Relaxed structures from a DFT study of NH2 adsorbed on Si-terminated ZrSi2(021) (axes c < a < b)

They can include metastable forms and reference structures, such as a clean host or a free molecule. Learned potentials proposed many of the starting structures, and made any amorphous part.

A slab (H2NSi36Zr18), relaxed in rev-vdW-DF2 with the first 30 atoms held:
57
Lattice="9.9472 0 0 -3.7619 9.2084 0 0 0 22.5" pbc="T T F"
Si 2.498 0.55 6
Si 4.559 3.619 6
Si 6.621 6.689 6
Si 7.399 1.712 6.352
Si -0.487 4.781 6.352
Si 1.575 7.851 6.352
Zr 9.669 0.187 7.045
Zr 1.783 3.256 7.045
Zr 3.845 6.326 7.045
Zr 4.782 1.242 7.301
Zr 6.844 4.311 7.301
Zr -1.041 7.381 7.301
Si -0.833 2.787 7.994
Si 1.229 5.856 7.994
Si 3.291 8.926 7.994
Si 2.007 0.879 8.345
Si 4.068 3.949 8.345
Si 6.13 7.018 8.345
Si 5.917 2.707 9.291
Si -1.969 5.777 9.291
Si 0.093 8.846 9.291
Si 8.756 0.8 9.642
Si 0.871 3.869 9.642
Si 2.932 6.939 9.642
Zr 3.141 2.345 10.335
Zr 5.202 5.414 10.335
Zr -2.683 8.484 10.335
Zr 6.14 0.33 10.591
Zr 8.202 3.4 10.591
Zr 0.316 6.469 10.591
Si 0.518 1.896 11.274
Si 2.564 4.943 11.274
Si 4.627 8.028 11.257
Si -2.452 6.102 11.646
Si 5.403 3.042 11.659
Si -0.411 9.194 11.659
Si 7.242 1.813 12.587
Si -0.64 4.884 12.596
Si 1.423 7.957 12.587
Si 2.289 2.917 13.029
Si 4.302 5.973 12.98
Si -3.54 9.105 12.979
Zr 4.586 1.374 13.647
Zr 6.633 4.425 13.627
Zr -1.226 7.533 13.628
Zr -0.375 2.485 13.86
Zr 1.681 5.545 13.86
Zr 3.751 8.617 13.884
Si 6.058 7.066 14.345
Si 1.835 0.985 14.556
Si 3.904 4.069 14.558
Si 7.045 1.963 14.925
Si -0.849 5.024 14.937
Si 1.211 8.082 14.925
N 5.02 7.758 15.679
H 4.542 7.067 16.267
H 5.476 8.458 16.275

A slab (H2NSi36Zr18), relaxed in rev-vdW-DF2 with the first 30 atoms held:
57
Lattice="9.9472 0 0 -3.7619 9.2084 0 0 0 22.5" pbc="T T F"
Si 2.498 0.55 6
Si 4.559 3.619 6
Si 6.621 6.689 6
Si 7.399 1.712 6.352
Si -0.487 4.781 6.352
Si 1.575 7.851 6.352
Zr 9.669 0.187 7.045
Zr 1.783 3.256 7.045
Zr 3.845 6.326 7.045
Zr 4.782 1.242 7.301
Zr 6.844 4.311 7.301
Zr -1.041 7.381 7.301
Si -0.833 2.787 7.994
Si 1.229 5.856 7.994
Si 3.291 8.926 7.994
Si 2.007 0.879 8.345
Si 4.068 3.949 8.345
Si 6.13 7.018 8.345
Si 5.917 2.707 9.291
Si -1.969 5.777 9.291
Si 0.093 8.846 9.291
Si 8.756 0.8 9.642
Si 0.871 3.869 9.642
Si 2.932 6.939 9.642
Zr 3.141 2.345 10.335
Zr 5.202 5.414 10.335
Zr -2.683 8.484 10.335
Zr 6.14 0.33 10.591
Zr 8.202 3.4 10.591
Zr 0.316 6.469 10.591
Si 0.53 1.89 11.308
Si 2.577 4.952 11.269
Si 4.636 8.039 11.274
Si -2.488 6.117 11.648
Si 3.344 0 11.665
Si 5.38 3.051 11.677
Si 7.199 1.839 12.603
Si -0.663 4.885 12.581
Si 1.384 7.985 12.603
Si -3.66 9.036 12.948
Si 2.251 2.951 12.984
Si 4.317 6.056 12.96
Zr 6.606 4.48 13.643
Zr -1.296 7.527 13.613
Zr 4.523 1.407 13.735
Zr -0.412 2.487 13.859
Zr 1.658 5.567 13.851
Zr 3.697 8.642 13.877
Si 1.85 0.998 14.483
Si 3.918 4.197 14.468
Si 5.93 7.169 14.535
Si 7.028 1.976 14.949
Si -0.871 5.024 14.912
Si 1.158 8.059 14.94
N 3.113 1.473 15.735
H 2.96 2.368 16.216
H 3.342 0.749 16.419
